Relaxed structures: I4/m Hf5Te4(110) on C2/m AlNbO4(20-1)

1 cell of Hf5Te4(110) on 1 of AlNbO4(20-1), with [001] along [010]; the film is strained by −0.5% and −2.1% in the plane and +1.0% along its normal. The learned potential PET-MAD placed the film on the substrate, for up to three pairs of terminations. DFT then relaxed up to 6 Å on each side of the interface, with the rest of the substrate held and the rest of the film rigid, and the same atoms of each slab alone.

The interface (8 Al, 10 Hf, 8 Nb, 32 O and 8 Te atoms), relaxed in r2SCAN+rVV10:
66
Lattice="3.7549 0 0 1.8774 7.3836 0 0 0 50.4" pbc="T T F"
O 3.756 5.112 7.222
Nb 1.879 5.038 7.941
O 1.877 3.496 8.838
O 1.874 6.371 9.103
O 3.755 1.669 9.771
Al 1.877 2.072 9.991
Al 3.756 0.053 10.671
O 1.878 0.377 10.87
O 1.877 2.94 11.579
O 1.877 5.833 11.623
O 3.755 0.974 12.461
Nb 1.878 4.42 12.72
Nb 1.877 1.071 13.011
O 3.755 4.503 13.281
O 1.877 2.557 14.137
O 3.755 7.04 14.108
O 1.877 5.062 14.81
Al 3.755 5.431 14.987
Al 1.877 3.363 15.794
O 3.755 3.732 15.971
O 3.755 6.237 16.644
O 1.877 1.754 16.673
O 1.877 4.29 17.501
Nb 1.877 0.342 17.777
Nb 3.755 4.408 18.054
O 3.755 0.459 18.329
O 3.755 2.995 19.157
O 3.755 5.896 19.187
O 1.877 1.018 19.86
Al 3.755 1.387 20.036
Al 3.755 6.702 20.844
O 1.877 7.071 21.02
O 3.755 2.193 21.693
O 3.755 5.094 21.722
O 1.878 0.247 22.548
Nb 3.756 3.683 22.823
Nb 3.755 0.35 23.098
O 1.879 3.79 23.365
O 1.878 6.314 24.186
O 3.756 1.82 24.26
O 3.757 4.395 24.935
Al 1.88 4.711 25.139
Al 3.757 2.709 25.843
O 1.88 3.1 26.041
O 1.885 5.753 26.71
O 3.76 1.352 27.061
Nb 1.886 7.12 27.841
O 3.763 7.042 28.524
Te 1.874 4.461 30.489
Hf 3.763 6.645 30.558
Te 3.765 1.304 31.242
Hf 3.757 3.806 32.661
Hf 1.89 6.194 33.063
Hf 1.888 1.176 33.452
Te 1.883 3.699 34.852
Hf 3.766 5.768 35.52
Te 3.766 0.561 35.606
Te 3.766 4.451 38.102
Hf 1.888 6.629 38.188
Te 1.888 1.305 38.875
Hf 1.889 3.835 40.264
Hf 3.762 6.21 40.615
Hf 3.765 1.21 41.102
Te 3.765 3.694 42.529
Hf 1.884 5.803 42.84
Te 1.887 0.531 43.243

The slab of C2/m AlNbO4(20-1) alone (8 Al, 8 Nb and 32 O atoms), relaxed in r2SCAN+rVV10:
48
Lattice="3.7549 0 0 1.8774 7.3836 0 0 0 34.56" pbc="T T F"
O 3.756 5.112 6.587
Nb 1.879 5.038 7.306
O 1.877 3.496 8.203
O 1.874 6.371 8.468
O 3.755 1.669 9.136
Al 1.877 2.072 9.356
Al 3.756 0.053 10.036
O 1.878 0.377 10.235
O 1.877 2.94 10.944
O 1.877 5.833 10.988
O 3.755 0.974 11.826
Nb 1.878 4.42 12.085
Nb 1.877 1.071 12.376
O 3.755 4.503 12.646
O 1.877 2.557 13.502
O 3.755 7.04 13.473
O 1.877 5.062 14.175
Al 3.755 5.431 14.352
Al 1.877 3.363 15.159
O 3.755 3.732 15.336
O 1.877 1.754 16.038
O 3.755 6.237 16.009
O 1.877 4.29 16.866
Nb 1.877 0.342 17.142
Nb 3.755 4.408 17.419
O 3.755 0.459 17.694
O 3.755 2.995 18.522
O 3.755 5.896 18.552
O 1.877 1.018 19.225
Al 3.755 1.387 19.401
Al 3.755 6.702 20.209
O 1.877 7.071 20.385
O 3.755 2.193 21.058
O 3.755 5.094 21.087
O 1.877 0.242 21.914
Nb 3.755 3.681 22.19
Nb 3.755 0.34 22.465
O 1.877 3.788 22.735
O 3.755 1.82 23.614
O 1.877 6.306 23.555
O 3.755 4.381 24.311
Al 1.877 4.707 24.518
Al 3.755 2.682 25.205
O 1.878 3.09 25.423
O 1.877 5.774 26.082
O 3.755 1.256 26.358
Nb 1.877 7.097 27.255
O 3.755 7.026 27.959

The strained slab of I4/m Hf5Te4(110) alone (10 Hf and 8 Te atoms), relaxed in r2SCAN+rVV10:
18
Lattice="3.7549 0 0 1.8774 7.3836 0 0 0 25.92" pbc="T T F"
Te 1.894 4.551 6.573
Hf 3.781 6.67 6.979
Te 3.784 1.387 7.297
Hf 3.772 3.839 8.726
Hf 1.905 6.274 9.203
Hf 1.904 1.272 9.541
Te 1.901 3.775 10.935
Hf 3.782 5.845 11.622
Te 3.782 0.639 11.708
Te 3.782 4.529 14.204
Hf 1.904 6.707 14.29
Te 1.904 1.383 14.978
Hf 1.905 3.912 16.366
Hf 3.779 6.288 16.717
Hf 3.782 1.288 17.204
Te 3.781 3.772 18.632
Hf 1.901 5.881 18.943
Te 1.903 0.608 19.345
